Relaxed structures: Fm-3m KBr(110) on Pnma La2TiO5(001)

3 cells of KBr(110) on 2 of La2TiO5(001), with [1-1-2] along [010]; the film is strained by −2.2% and −3.0% in the plane and +2.2% along its normal. The learned potential PET-MAD placed the film on the substrate, for up to three pairs of terminations. DFT then relaxed up to 6 Å on each side of the interface, with the rest of the substrate held and the rest of the film rigid, and the same atoms of each slab alone.

The interface (24 Br, 24 K, 32 La, 80 O and 16 Ti atoms), relaxed in r2SCAN+rVV10:
176
Lattice="7.8388 0 0 0 10.9959 0 0 0 53.76" pbc="T T F"
O 2.942 2.511 6.721
O 6.861 2.511 6.721
La 0.976 3.834 6.945
La 4.895 3.834 6.945
O 2.947 8.784 7.288
O 6.867 8.784 7.288
O 2.945 5.235 7.584
O 6.864 5.235 7.584
Ti 0.974 8.959 7.715
Ti 4.893 8.959 7.715
O 0.979 10.551 8.423
O 4.898 10.551 8.423
La 2.939 1.129 8.625
La 6.858 1.129 8.625
O 0.978 2.503 8.851
O 4.897 2.503 8.851
O 0.983 7.912 9.151
O 4.902 7.912 9.151
La 2.944 6.413 9.452
La 6.863 6.413 9.452
O 0.984 5.174 10.238
O 4.904 5.174 10.238
O 2.937 2.94 10.539
O 6.856 2.94 10.539
Ti 0.994 3.421 10.522
Ti 4.913 3.421 10.522
O 2.939 10.926 10.789
O 6.859 10.926 10.789
La 0.98 9.537 11.213
La 4.899 9.537 11.213
O 2.94 8.006 11.527
O 6.86 8.006 11.527
O 0.98 3.003 12.311
O 4.899 3.003 12.311
La 2.939 1.494 12.616
La 6.859 1.494 12.616
O 0.98 0.092 13.084
O 4.899 0.092 13.084
O 0.98 8.112 13.337
O 4.899 8.112 13.337
Ti 2.939 7.625 13.375
Ti 6.859 7.625 13.375
O 2.939 5.906 13.854
O 6.859 5.906 13.854
La 0.98 4.445 14.362
La 4.899 4.445 14.362
O 2.939 3.089 14.524
O 6.859 3.089 14.524
O 2.939 8.587 15.005
O 6.859 8.587 15.005
La 0.98 9.943 15.168
La 4.899 9.943 15.168
O 2.939 0.408 15.675
O 6.859 0.408 15.675
Ti 2.939 2.127 16.154
Ti 6.859 2.127 16.154
O 0.98 2.614 16.192
O 4.899 2.614 16.192
O 0.98 5.59 16.446
O 4.899 5.59 16.446
La 2.939 6.992 16.913
La 6.859 6.992 16.913
O 0.98 8.501 17.219
O 4.899 8.501 17.219
O 2.939 2.495 18
O 6.859 2.495 18
La 0.98 4.004 18.305
La 4.899 4.004 18.305
O 2.939 5.406 18.773
O 6.859 5.406 18.773
O 2.939 8.382 19.026
O 6.859 8.382 19.026
Ti 0.98 8.868 19.064
Ti 4.899 8.868 19.064
O 0.98 10.588 19.543
O 4.899 10.588 19.543
La 2.939 1.053 20.051
La 6.859 1.053 20.051
O 0.98 2.409 20.213
O 4.899 2.409 20.213
O 0.98 7.906 20.694
O 4.899 7.906 20.694
La 2.939 6.551 20.856
La 6.859 6.551 20.856
O 0.98 5.09 21.364
O 4.899 5.09 21.364
Ti 0.98 3.371 21.843
Ti 4.899 3.371 21.843
O 2.939 2.884 21.881
O 6.859 2.884 21.881
O 2.939 10.904 22.135
O 6.859 10.904 22.135
La 0.98 9.502 22.602
La 4.899 9.502 22.602
O 2.939 7.993 22.908
O 6.859 7.993 22.908
O 0.988 2.987 23.723
O 4.893 2.993 23.684
La 6.864 1.437 24.037
La 2.946 1.464 24.004
O 1.038 0.088 24.375
O 4.855 10.989 24.466
O 4.892 7.237 24.562
Ti 3.018 7.502 24.694
Ti 6.937 7.493 24.688
O 0.963 8.06 24.699
O 7.124 5.753 25.064
La 4.94 4.79 25.456
O 2.738 5.882 25.516
La 0.939 4.34 25.996
O 6.65 3.059 26.087
O 3.139 8.661 26.092
O 6.683 8.549 26.23
O 3.108 3.033 26.263
O 6.997 0.415 26.517
La 0.996 9.785 26.468
La 4.885 10.15 26.841
O 2.771 0.412 27.163
Ti 6.84 1.903 27.444
O 5.055 5.754 27.476
Ti 2.777 2.076 27.717
O 0.911 2.436 27.811
O 0.8 5.555 27.914
La 3.001 6.906 27.928
O 5.16 1.658 28.129
La 6.829 7.133 28.184
O 1.142 8.334 28.277
O 4.664 8.565 28.48
K 0.13 4.215 30.116
Br 0.182 0.119 30.158
Br 3.057 3.209 30.158
K 2.62 9.091 30.401
K 5.215 1.096 30.685
Br 5.614 6.414 30.908
Br 1.473 6.782 32.629
K 6.691 8.61 32.822
K 1.403 1.302 32.865
Br 6.608 3.015 32.921
K 3.971 4.861 32.93
Br 3.972 10.397 32.987
K 5.31 1.239 35.232
Br 2.697 3.071 35.232
K 0.084 4.904 35.232
Br 5.31 6.736 35.232
K 2.697 8.569 35.232
Br 0.084 10.402 35.232
K 1.39 1.239 37.598
Br 6.616 3.071 37.598
K 4.003 4.904 37.598
Br 1.39 6.736 37.598
K 6.616 8.569 37.598
Br 4.003 10.402 37.598
K 5.31 1.239 39.963
Br 2.697 3.071 39.963
K 0.084 4.904 39.963
Br 5.31 6.736 39.963
K 2.697 8.569 39.963
Br 0.084 10.402 39.963
K 1.39 1.239 42.329
Br 6.616 3.071 42.329
K 4.003 4.904 42.329
Br 1.39 6.736 42.329
K 6.616 8.569 42.329
Br 4.003 10.402 42.329
K 5.318 1.239 44.733
Br 2.704 3.068 44.697
K 0.092 4.904 44.733
Br 5.317 6.733 44.697
K 2.705 8.57 44.733
Br 0.091 10.398 44.697
K 1.397 1.232 46.975
Br 6.628 3.071 47.04
K 4.01 4.897 46.975
Br 1.403 6.737 47.04
K 6.623 8.562 46.975
Br 4.016 10.402 47.04

The strained slab of Fm-3m KBr(110) alone (24 Br and 24 K atoms), relaxed in r2SCAN+rVV10:
48
Lattice="7.8388 0 0 0 10.9959 0 0 0 30.24" pbc="T T F"
K 5.274 1.194 6.926
Br 2.663 3.028 6.861
K 0.049 4.86 6.926
Br 5.276 6.693 6.861
K 2.661 8.525 6.926
Br 0.051 10.358 6.861
K 1.352 1.198 9.167
Br 6.577 3.031 9.203
K 3.965 4.863 9.167
Br 1.351 6.696 9.203
K 6.578 8.529 9.167
Br 3.964 10.362 9.203
K 5.267 1.2 11.57
Br 2.654 3.032 11.57
K 0.041 4.865 11.57
Br 5.267 6.697 11.57
K 2.654 8.53 11.57
Br 0.041 10.363 11.57
K 1.347 1.2 13.936
Br 6.573 3.032 13.936
K 3.96 4.865 13.936
Br 1.347 6.697 13.936
K 6.573 8.53 13.936
Br 3.96 10.363 13.936
K 5.267 1.2 16.302
Br 2.654 3.032 16.302
K 0.041 4.865 16.302
Br 5.267 6.697 16.302
K 2.654 8.53 16.302
Br 0.041 10.363 16.302
K 1.347 1.2 18.667
Br 6.573 3.032 18.667
K 3.96 4.865 18.667
Br 1.347 6.697 18.667
K 6.573 8.53 18.667
Br 3.96 10.363 18.667
Br 2.66 3.029 21.035
Br 5.273 6.694 21.035
Br 0.048 10.359 21.035
K 5.275 1.2 21.071
K 0.049 4.865 21.071
K 2.662 8.531 21.071
K 1.354 1.192 23.313
K 3.967 4.858 23.313
K 6.58 8.523 23.313
Br 6.585 3.032 23.379
Br 1.359 6.697 23.379
Br 3.972 10.363 23.379

The interface (24 Br, 24 K, 32 La, 80 O and 16 Ti atoms), relaxed in r2SCAN+rVV10:
176
Lattice="7.8388 0 0 0 10.9959 0 0 0 56" pbc="T T F"
La 2.944 6.976 6.988
La 6.864 6.976 6.988
O 0.983 8.088 7.075
O 4.902 8.088 7.075
O 2.899 5.631 8.56
O 6.819 5.631 8.56
O 2.946 8.518 8.768
O 6.866 8.518 8.768
Ti 0.978 8.883 8.894
Ti 4.897 8.883 8.894
O 0.981 10.592 9.328
O 4.901 10.592 9.328
La 2.938 1.161 9.917
La 6.858 1.161 9.917
O 0.978 2.38 10.094
O 4.898 2.38 10.094
O 0.983 7.931 10.467
O 4.902 7.931 10.467
La 2.94 6.422 10.684
La 6.859 6.422 10.684
O 0.98 5.184 11.464
O 4.899 5.184 11.464
O 2.939 2.945 11.707
O 6.858 2.945 11.707
Ti 0.984 3.417 11.659
Ti 4.904 3.417 11.659
O 2.939 10.953 11.886
O 6.858 10.953 11.886
La 0.98 9.495 12.395
La 4.899 9.495 12.395
O 2.94 8.036 12.717
O 6.859 8.036 12.717
O 0.98 3.003 13.483
O 4.899 3.003 13.483
La 2.939 1.494 13.788
La 6.859 1.494 13.788
O 0.98 0.092 14.256
O 4.899 0.092 14.256
Ti 2.939 7.625 14.548
Ti 6.859 7.625 14.548
O 0.98 8.112 14.509
O 4.899 8.112 14.509
O 2.939 5.906 15.026
O 6.859 5.906 15.026
La 0.98 4.445 15.534
La 4.899 4.445 15.534
O 2.939 3.089 15.696
O 6.859 3.089 15.696
O 2.939 8.587 16.178
O 6.859 8.587 16.178
La 0.98 9.943 16.34
La 4.899 9.943 16.34
O 2.939 0.408 16.848
O 6.859 0.408 16.848
Ti 2.939 2.127 17.326
Ti 6.859 2.127 17.326
O 0.98 2.614 17.365
O 4.899 2.614 17.365
O 0.98 5.59 17.618
O 4.899 5.59 17.618
La 2.939 6.992 18.086
La 6.859 6.992 18.086
O 0.98 8.501 18.391
O 4.899 8.501 18.391
O 2.939 2.495 19.172
O 6.859 2.495 19.172
La 0.98 4.004 19.477
La 4.899 4.004 19.477
O 2.939 5.406 19.945
O 6.859 5.406 19.945
O 2.939 8.382 20.198
O 6.859 8.382 20.198
Ti 0.98 8.868 20.237
Ti 4.899 8.868 20.237
O 0.98 10.588 20.715
O 4.899 10.588 20.715
La 2.939 1.053 21.223
La 6.859 1.053 21.223
O 0.98 2.409 21.385
O 4.899 2.409 21.385
O 0.98 7.906 21.867
O 4.899 7.906 21.867
La 2.939 6.551 22.029
La 6.859 6.551 22.029
O 0.98 5.09 22.537
O 4.899 5.09 22.537
Ti 0.98 3.371 23.015
Ti 4.899 3.371 23.015
O 2.939 2.884 23.054
O 6.859 2.884 23.054
O 2.939 10.904 23.307
O 6.859 10.904 23.307
La 0.98 9.502 23.775
La 4.899 9.502 23.775
O 2.939 7.993 24.08
O 6.859 7.993 24.08
O 4.909 2.965 24.844
O 0.972 3.001 24.857
La 2.933 1.527 25.135
La 6.866 1.527 25.171
O 4.893 0.035 25.667
O 0.971 0.115 25.682
O 0.978 8.158 25.837
Ti 2.926 7.584 25.925
Ti 6.927 7.574 25.92
O 4.896 7.955 25.895
O 2.838 5.813 26.181
O 7.044 5.816 26.159
La 4.942 4.618 26.679
O 2.827 2.937 27.065
O 6.912 3.108 27.118
La 1.081 4.441 27.137
O 2.875 8.628 27.493
O 6.909 8.626 27.503
La 4.906 9.788 27.625
La 0.948 9.965 27.624
O 6.62 0.457 28.375
O 3.021 0.241 28.525
O 4.772 2.739 28.604
O 5.127 5.698 28.616
Ti 2.904 2.007 28.744
Ti 6.609 2.227 28.705
O 0.942 2.228 28.893
O 2.058 4.764 29.502
La 4.397 4.617 30.194
O 6.628 3.196 30.379
O 3.114 2.284 30.61
La 1.025 3.342 30.914
K 3.18 10.709 31.402
Br 5.257 8.134 32.092
K 0.395 6.91 32.212
K 5.349 2.279 32.483
Br 0.346 0.659 32.567
Br 2.822 4.714 33.039
Br 6.861 4.554 34.316
K 4.315 6.589 34.833
K 6.724 9.904 34.767
Br 4.127 0.727 34.859
Br 1.529 8.188 34.876
K 1.531 2.577 34.973
Br 0.252 0.826 37.207
K 5.478 2.659 37.207
Br 2.865 4.491 37.207
K 0.252 6.324 37.207
Br 5.478 8.156 37.207
K 2.865 9.989 37.207
Br 4.171 0.826 39.572
K 1.558 2.659 39.572
Br 6.784 4.491 39.572
K 4.171 6.324 39.572
Br 1.558 8.156 39.572
K 6.784 9.989 39.572
Br 0.252 0.826 41.938
K 5.478 2.659 41.938
Br 2.865 4.491 41.938
K 0.252 6.324 41.938
Br 5.478 8.156 41.938
K 2.865 9.989 41.938
Br 4.171 0.826 44.304
K 1.558 2.659 44.304
Br 6.784 4.491 44.304
K 4.171 6.324 44.304
Br 1.558 8.156 44.304
K 6.784 9.989 44.304
Br 0.259 0.822 46.672
K 5.486 2.659 46.708
Br 2.872 4.488 46.672
K 0.26 6.324 46.708
Br 5.484 8.153 46.672
K 2.873 9.99 46.708
K 1.565 2.651 48.95
K 4.178 6.317 48.95
K 6.791 9.982 48.95
Br 4.184 0.826 49.015
Br 6.796 4.491 49.015
Br 1.571 8.157 49.015

The interface (24 Br, 24 K, 32 La, 80 O and 16 Ti atoms), relaxed in r2SCAN+rVV10:
176
Lattice="7.8388 0 0 0 10.9959 0 0 0 57.6" pbc="T T F"
La 2.939 7.465 7.191
La 6.859 7.465 7.191
O 0.976 6.422 7.531
O 4.895 6.422 7.531
O 0.981 9.132 7.693
O 4.9 9.132 7.693
O 2.94 8.225 9.421
O 6.86 8.225 9.421
Ti 0.977 8.872 9.457
Ti 4.897 8.872 9.457
O 0.979 10.458 10.285
O 4.899 10.458 10.285
La 2.939 1.049 10.498
La 6.858 1.049 10.498
O 0.979 2.314 10.607
O 4.898 2.314 10.607
O 0.981 7.804 11.138
O 4.9 7.804 11.138
La 2.941 6.545 11.314
La 6.86 6.545 11.314
O 0.983 5.094 11.87
O 4.902 5.094 11.87
O 2.938 2.851 12.241
O 6.858 2.851 12.241
Ti 0.985 3.352 12.172
Ti 4.905 3.352 12.172
O 2.939 10.923 12.498
O 6.858 10.923 12.498
La 0.98 9.512 12.895
La 4.899 9.512 12.895
O 2.939 7.957 13.236
O 6.859 7.957 13.236
O 0.98 3.003 14.031
O 4.899 3.003 14.031
La 2.939 1.494 14.337
La 6.859 1.494 14.337
O 0.98 0.092 14.805
O 4.899 0.092 14.805
Ti 2.939 7.625 15.096
Ti 6.859 7.625 15.096
O 0.98 8.112 15.058
O 4.899 8.112 15.058
O 2.939 5.906 15.575
O 6.859 5.906 15.575
La 0.98 4.445 16.083
La 4.899 4.445 16.083
O 2.939 3.089 16.245
O 6.859 3.089 16.245
O 2.939 8.587 16.726
O 6.859 8.587 16.726
La 0.98 9.943 16.888
La 4.899 9.943 16.888
O 2.939 0.408 17.396
O 6.859 0.408 17.396
Ti 2.939 2.127 17.875
Ti 6.859 2.127 17.875
O 0.98 2.614 17.913
O 4.899 2.614 17.913
O 0.98 5.59 18.166
O 4.899 5.59 18.166
La 2.939 6.992 18.634
La 6.859 6.992 18.634
O 0.98 8.501 18.939
O 4.899 8.501 18.939
O 2.939 2.495 19.721
O 6.859 2.495 19.721
La 0.98 4.004 20.026
La 4.899 4.004 20.026
O 2.939 5.406 20.494
O 6.859 5.406 20.494
O 2.939 8.382 20.747
O 6.859 8.382 20.747
Ti 0.98 8.868 20.785
Ti 4.899 8.868 20.785
O 0.98 10.588 21.264
O 4.899 10.588 21.264
La 2.939 1.053 21.772
La 6.859 1.053 21.772
O 0.98 2.409 21.934
O 4.899 2.409 21.934
O 0.98 7.906 22.415
O 4.899 7.906 22.415
La 2.939 6.551 22.577
La 6.859 6.551 22.577
O 0.98 5.09 23.085
O 4.899 5.09 23.085
O 2.939 2.884 23.602
O 6.859 2.884 23.602
Ti 0.98 3.371 23.564
Ti 4.899 3.371 23.564
O 2.939 10.904 23.855
O 6.859 10.904 23.855
La 0.98 9.502 24.323
La 4.899 9.502 24.323
O 2.939 7.993 24.628
O 6.859 7.993 24.628
O 0.992 3.023 25.42
O 4.892 3.045 25.424
La 2.95 1.501 25.726
La 6.852 1.483 25.76
O 0.987 0.085 26.16
O 4.888 0.096 26.168
O 0.972 8.107 26.441
O 4.902 8.14 26.428
Ti 2.952 7.64 26.513
Ti 6.855 7.64 26.485
O 6.85 5.879 26.775
O 2.96 5.904 26.929
La 0.943 4.451 27.261
La 4.982 4.438 27.45
O 6.841 3.114 27.474
O 2.983 3.178 27.564
O 2.946 8.687 28.068
O 6.841 8.669 28.077
La 0.955 9.955 28.151
La 4.91 9.986 28.153
O 2.887 0.468 28.546
O 6.88 0.581 28.57
O 1.008 2.842 29.119
Ti 2.905 2.138 29.165
Ti 6.86 2.284 29.295
O 4.84 2.565 29.308
O 6.723 4.39 29.964
O 2.76 2.37 30.98
O 7.098 2.08 31.132
La 0.894 3.958 31.169
La 4.819 3.559 31.493
O 3.043 4.862 31.96
K 7.333 0.205 33.048
K 4.004 6.875 33.459
Br 1.629 8.92 33.561
Br 6.973 4.92 33.658
Br 4.598 1.517 33.896
K 2.099 3.304 34.158
Br 5.655 8.748 35.93
K 0.455 7.084 35.968
K 3.095 10.544 35.997
Br 0.502 1.447 36.072
K 5.768 3.328 36.221
Br 3.145 5.261 36.202
Br 4.417 1.505 38.449
K 1.804 3.337 38.449
Br 7.03 5.17 38.449
K 4.417 7.003 38.449
Br 1.804 8.835 38.449
K 7.03 10.668 38.449
Br 0.498 1.505 40.814
K 5.724 3.337 40.814
Br 3.111 5.17 40.814
K 0.498 7.003 40.814
Br 5.724 8.835 40.814
K 3.111 10.668 40.814
Br 4.417 1.505 43.18
K 1.804 3.337 43.18
Br 7.03 5.17 43.18
K 4.417 7.003 43.18
Br 1.804 8.835 43.18
K 7.03 10.668 43.18
Br 0.498 1.505 45.546
K 5.724 3.337 45.546
Br 3.111 5.17 45.546
K 0.498 7.003 45.546
Br 5.724 8.835 45.546
K 3.111 10.668 45.546
Br 4.424 1.501 47.914
K 1.812 3.338 47.95
Br 7.037 5.167 47.914
K 4.425 7.003 47.95
Br 1.811 8.832 47.914
K 7.038 10.669 47.95
K 5.73 3.33 50.192
K 0.504 6.996 50.192
K 3.117 10.661 50.192
Br 0.51 1.505 50.257
Br 3.123 5.17 50.257
Br 5.736 8.835 50.257
